Relaxed surfaces of LiCu2S2 (I-42d)

Miller indices refer to the conventional cell with roughly a = 5.4 Å, c = 10.7 Å. A slab's termination, or an adsorbate's site, needn't be the most stable one. Unless it was free, the lattice is the bulk crystal's, which may come from another functional.

A (112) slab (16 Cu, 8 Li and 16 S atoms), relaxed in r2SCAN with the first 20 atoms held:
40
Lattice="6.5577 0 0 0 7.5794 0 0 0 24.9721" pbc="T T F"
Cu 4.372 0 10.177
Cu 1.093 1.895 10.177
Cu 4.351 3.79 10.163
Cu 1.072 5.685 10.163
S 2.186 3.769 10.927
S 5.465 5.705 10.927
S 2.163 0.02 10.96
S 5.442 1.875 10.96
Li 6.545 3.79 11.717
Li 3.266 5.685 11.717
Cu 2.161 0 13.256
Cu 5.44 1.895 13.256
Cu 2.182 3.79 13.27
Cu 5.461 5.685 13.27
S 3.275 1.915 14.02
S 6.554 7.559 14.02
S 6.53 3.81 14.053
S 3.252 5.664 14.053
Li 4.355 0 14.809
Li 1.076 1.895 14.809
Cu 3.258 1.949 7.456
Cu 6.537 7.526 7.456
Cu 0.04 3.836 7.631
Cu 3.319 5.639 7.631
S 4.353 0.008 7.715
S 1.074 1.887 7.715
S 4.407 3.779 7.8
S 1.128 5.695 7.8
Li 2.177 0.029 8.677
Li 5.456 1.866 8.677
Cu 3.279 1.897 16.433
Cu 6.487 3.773 16.384
Cu 3.208 5.701 16.384
Cu 0.001 7.577 16.433
S 4.344 0 17.114
S 1.065 1.895 17.114
S 4.324 3.813 17.079
S 1.045 5.661 17.079
Li 2.148 3.777 18.059
Li 5.427 5.698 18.059

A (110) slab (12 Cu, 6 Li and 12 S atoms), relaxed in r2SCAN:
30
Lattice="6.5577 0 0 -2.1776 6.1856 0 0 0 23.6547" pbc="T T F"
Li 1.191 6.047 6.755
S 3.302 2.269 6.898
S -1.156 5.523 7.09
Cu 1.365 1.511 7.568
Cu 3.592 4.306 7.612
Cu 4.265 1.602 8.848
Cu -0.069 4.724 8.946
Li 6.47 0.088 9.05
S -0.045 2.419 9
S 2.131 5.414 8.953
S 3.242 2.309 10.837
Cu 1.06 1.57 10.909
Li 5.421 3.124 10.906
Cu 3.204 4.666 10.855
S -1.129 5.458 10.935
Cu 4.339 1.57 12.745
Li 2.142 3.124 12.748
S 2.15 5.458 12.72
S -0.037 2.309 12.818
Cu -0.075 4.666 12.8
Li 3.191 0.088 14.605
S 3.234 2.419 14.655
Cu 3.21 4.724 14.709
S -1.148 5.414 14.701
Cu 0.986 1.602 14.807
Cu 0.313 4.306 16.042
Cu 4.644 1.511 16.086
S 2.123 5.523 16.565
S 0.023 2.269 16.756
Li -2.088 6.047 16.9

A (111) slab (24 Cu, 12 Li and 24 S atoms), relaxed in r2SCAN with the first 23 atoms held:
60
Lattice="7.5794 0 0 -3.7897 11.3546 0 0 0 24.8614" pbc="T T F"
Li 5.685 0.625 10.647
Cu 3.79 6.291 10.642
Cu 0 6.314 10.651
S -1.875 7.557 11.112
S 1.875 7.57 11.074
Cu 1.895 3.136 11.535
Cu 5.685 3.16 11.544
Li 3.79 8.825 11.54
S -0.02 4.402 12.005
S 3.81 4.416 11.967
Cu 0 0.005 12.437
Li 1.895 5.67 12.433
Cu 0 11.335 12.429
S 5.705 1.247 12.898
S 1.875 1.261 12.86
Li 3.79 2.515 13.326
Cu -1.895 8.181 13.322
Cu 1.895 8.205 13.33
S 3.769 9.447 13.792
S 0.02 9.461 13.753
Cu 0 5.026 14.215
Cu 3.79 5.05 14.223
Li -1.895 10.715 14.219
S 1.859 8.992 7.41
S -1.838 8.893 7.465
Cu 0.077 7.759 7.557
Cu 3.751 7.959 7.595
Li -0.009 10.455 7.735
S -0.033 5.667 8.289
S 3.771 5.815 8.314
Cu 5.578 4.558 8.365
Cu 1.937 4.682 8.512
Li -1.887 7.014 8.887
S 5.643 2.488 9.159
S 1.861 2.597 9.209
Cu 0.039 1.358 9.26
Cu 3.671 1.454 9.549
Cu 1.873 9.417 9.631
Cu -1.886 9.485 9.681
Li -0.059 3.813 9.794
S -0.023 10.699 10.223
S 3.807 10.707 10.179
S -1.929 6.301 14.711
S 1.924 6.254 14.689
Cu 5.683 1.873 15.146
Li 0.013 7.557 15.061
Cu 1.884 1.965 15.18
S -0.027 3.144 15.531
S 3.799 3.139 15.544
Cu 3.808 10.05 16.086
Cu 0.002 10.152 16.087
Li 5.67 4.431 16.267
S 1.899 0.033 16.417
S 1.92 11.35 16.392
Cu 1.982 7.397 16.58
Cu -1.992 7.606 16.572
Li 0.017 1.318 17.069
S 0.024 8.205 17.336
S 3.747 8.273 17.513
Li 1.836 9.629 18.052

A (102) slab (24 Cu, 12 Li and 24 S atoms), relaxed in r2SCAN:
60
Lattice="5.3594 0 0 0 15.1479 0 0 0 23.6479" pbc="T T F"
Li 0.243 11.277 6.734
Li 0.171 0.088 6.797
S 4.107 13.23 6.834
S 3.929 9.62 7.009
S 3.882 1.787 7.076
S 3.901 5.739 7.081
Cu 2.986 3.784 7.436
Cu 3.048 7.714 7.55
Cu 2.99 14.929 7.684
Cu 3.08 11.518 7.809
Cu 5.268 1.896 8.937
Cu 5.261 5.683 8.872
S 1.278 7.638 8.946
Cu 5.225 9.468 8.861
Cu 5.181 13.259 8.887
Li 2.572 1.882 9.045
S 1.248 3.79 8.971
Li 2.571 5.702 9.036
S 1.245 11.368 8.978
S 1.226 15.1 9.023
Cu 2.631 11.346 10.845
S 4.002 1.899 10.885
Cu 2.604 3.806 10.895
S 3.987 5.658 10.89
Cu 2.61 7.601 10.893
Li 5.312 7.574 10.867
S 3.947 9.463 10.884
Li 5.307 11.357 10.887
S 3.982 13.271 10.871
Cu 2.631 15.123 10.864
Li 2.632 1.88 12.78
Cu 5.289 1.853 12.755
S 1.307 3.796 12.758
Cu 5.284 5.648 12.753
S 1.322 7.555 12.763
Cu 5.31 9.479 12.784
S 1.302 11.331 12.777
Li 2.627 13.245 12.761
Cu 5.311 13.256 12.803
S 1.268 15.139 12.764
Li 5.25 3.752 14.611
Li 5.252 7.572 14.603
S 3.905 9.502 14.625
S 3.958 1.816 14.702
S 3.928 5.663 14.677
Cu 2.588 7.558 14.711
S 3.925 13.233 14.67
Cu 2.582 3.771 14.775
Cu 2.501 11.343 14.761
Cu 2.545 15.134 14.787
Cu 0.401 13.084 15.839
Cu 0.31 9.673 15.964
Cu 0.368 1.74 16.098
Cu 0.307 5.67 16.212
S 1.221 3.715 16.567
S 1.203 7.667 16.572
S 1.249 14.981 16.639
S 1.427 11.372 16.814
Li 2.85 9.366 16.851
Li 2.922 13.325 16.914
